Relaxed crystal structures

ZnS (R3m), relaxed in r2SCANh:
{"group": "R3m", "cell": {"a": 3.809, "c": 46.791}, "sites": [["Zn", "3a", 0, 0, 0], ["Zn", "3a", 0, 0, 0.1334], ["Zn", "3a", 0, 0, 0.2667], ["Zn", "3a", 0, 0, 0.4001], ["Zn", "3a", 0, 0, 0.5335], ["S", "3a", 0, 0, 0.0499], ["S", "3a", 0, 0, 0.1834], ["S", "3a", 0, 0, 0.3166], ["S", "3a", 0, 0, 0.45], ["S", "3a", 0, 0, 0.5834]]}

ZnPCl (P63/mmc), relaxed in r2SCANh:
{"group": "P6_3/mmc", "cell": {"a": 11.135, "c": 3.569}, "sites": [["Zn", "6h", 0.2116, 0.4232, 0.25], ["P", "6h", 0.4629, 0.9258, 0.25], ["Cl", "6h", 0.8599, 0.7198, 0.25]]}

Zn2IBr5 (C2), relaxed in r2SCANh:
{"group": "C2", "cell": {"a": 11.752, "b": 5.981, "c": 9.074, "beta": 118.57}, "sites": [["Zn", "4c", 0.1882, 0, 0.0841], ["Br", "4c", 0.2362, 0.2153, 0.3334], ["Br", "4c", 0.3663, 0.7464, 0.1516], ["Br", "2a", 0, 0.7636, 0], ["I", "2b", 0, 0.7157, 0.5]]}

Zn2I3Br3 (C2), relaxed in r2SCANh:
{"group": "C2", "cell": {"a": 11.92, "b": 5.919, "c": 9.565, "beta": 116.82}, "sites": [["Zn", "4c", 0.1845, 0, 0.0808], ["I", "4c", 0.2254, 0.2275, 0.3316], ["Br", "4c", 0.3595, 0.745, 0.1416], ["Br", "2a", 0, 0.7612, 0], ["I", "2b", 0, 0.7204, 0.5]]}

Zn2I3Cl3 (C2), relaxed in r2SCANh:
{"group": "C2", "cell": {"a": 11.533, "b": 5.538, "c": 9.664, "beta": 116.02}, "sites": [["Zn", "4c", 0.1827, 0, 0.0795], ["I", "4c", 0.2193, 0.2349, 0.3265], ["Cl", "4c", 0.3517, 0.747, 0.1253], ["Cl", "2a", 0, 0.7689, 0], ["I", "2b", 0, 0.7246, 0.5]]}

ZnI2Cl (C2), relaxed in r2SCANh:
{"group": "C2", "cell": {"a": 12.358, "b": 5.764, "c": 9.612, "beta": 117.13}, "sites": [["Zn", "4c", 0.1903, 0, 0.0787], ["I", "4c", 0.2345, 0.2291, 0.3315], ["Cl", "4c", 0.3463, 0.7463, 0.1257], ["I", "2a", 0, 0.7371, 0], ["I", "2b", 0, 0.7231, 0.5]]}

Zn2I5Cl (C2), relaxed in r2SCANh:
{"group": "C2", "cell": {"a": 11.96, "b": 6.58, "c": 9.182, "beta": 116.47}, "sites": [["Zn", "4c", 0.1807, 0, 0.0822], ["I", "4c", 0.2264, 0.213, 0.3435], ["I", "4c", 0.3605, 0.7334, 0.1664], ["Cl", "2a", 0, 0.812, 0], ["I", "2b", 0, 0.7104, 0.5]]}

ZnI3 (C2), relaxed in r2SCANh:
{"group": "C2", "cell": {"a": 12.752, "b": 6.461, "c": 9.552, "beta": 119.73}, "sites": [["Zn", "4c", 0.1876, 0, 0.0824], ["I", "4c", 0.2361, 0.2196, 0.339], ["I", "4c", 0.3687, 0.7446, 0.1636], ["I", "2a", 0, 0.7599, 0], ["I", "2b", 0, 0.7195, 0.5]]}

Zn2I5Cl (C2), relaxed in HSEsol:
{"group": "C2", "cell": {"a": 11.922, "b": 6.403, "c": 9.262, "beta": 117.63}, "sites": [["Zn", "4c", 0.1801, 0, 0.0814], ["I", "4c", 0.2261, 0.2156, 0.3409], ["I", "4c", 0.3647, 0.7346, 0.1676], ["Cl", "2a", 0, 0.8042, 0], ["I", "2b", 0, 0.7117, 0.5]]}

Zn2I5Cl (C2/c), relaxed in r2SCANh:
{"group": "C2/c", "cell": {"a": 11.916, "b": 6.62, "c": 18.254, "beta": 116.07}, "sites": [["Zn", "8f", 0.1809, 0.2964, 0.2911], ["I", "8f", 0.2263, 0.509, 0.4221], ["I", "8f", 0.3595, 0.0287, 0.3335], ["Cl", "4e", 0, 0.1098, 0.25], ["I", "4a", 0, 0, 0]]}

Zn2I5Cl (Pmma), relaxed in r2SCANh:
{"group": "Pmma", "cell": {"a": 23.545, "b": 4.208, "c": 6.398}, "sites": [["Zn", "4i", 0.1681, 0, 0.9213], ["I", "4i", 0.0828, 0, 0.6599], ["I", "4j", 0.1616, 0.5, 0.1667], ["Cl", "2e", 0.25, 0, 0.7252], ["I", "2a", 0, 0, 0]]}

Zn2I5Cl (P21/m), relaxed in r2SCANh:
{"group": "P2_1/m", "cell": {"a": 4.199, "b": 23.531, "c": 6.339, "beta": 88.45}, "sites": [["Zn", "4f", 0.132, 0.168, 0.9261], ["I", "4f", 0.1554, 0.0817, 0.6662], ["I", "4f", 0.6217, 0.1625, 0.1747], ["Cl", "2e", 0.1385, 0.25, 0.7274], ["I", "2a", 0, 0, 0]]}
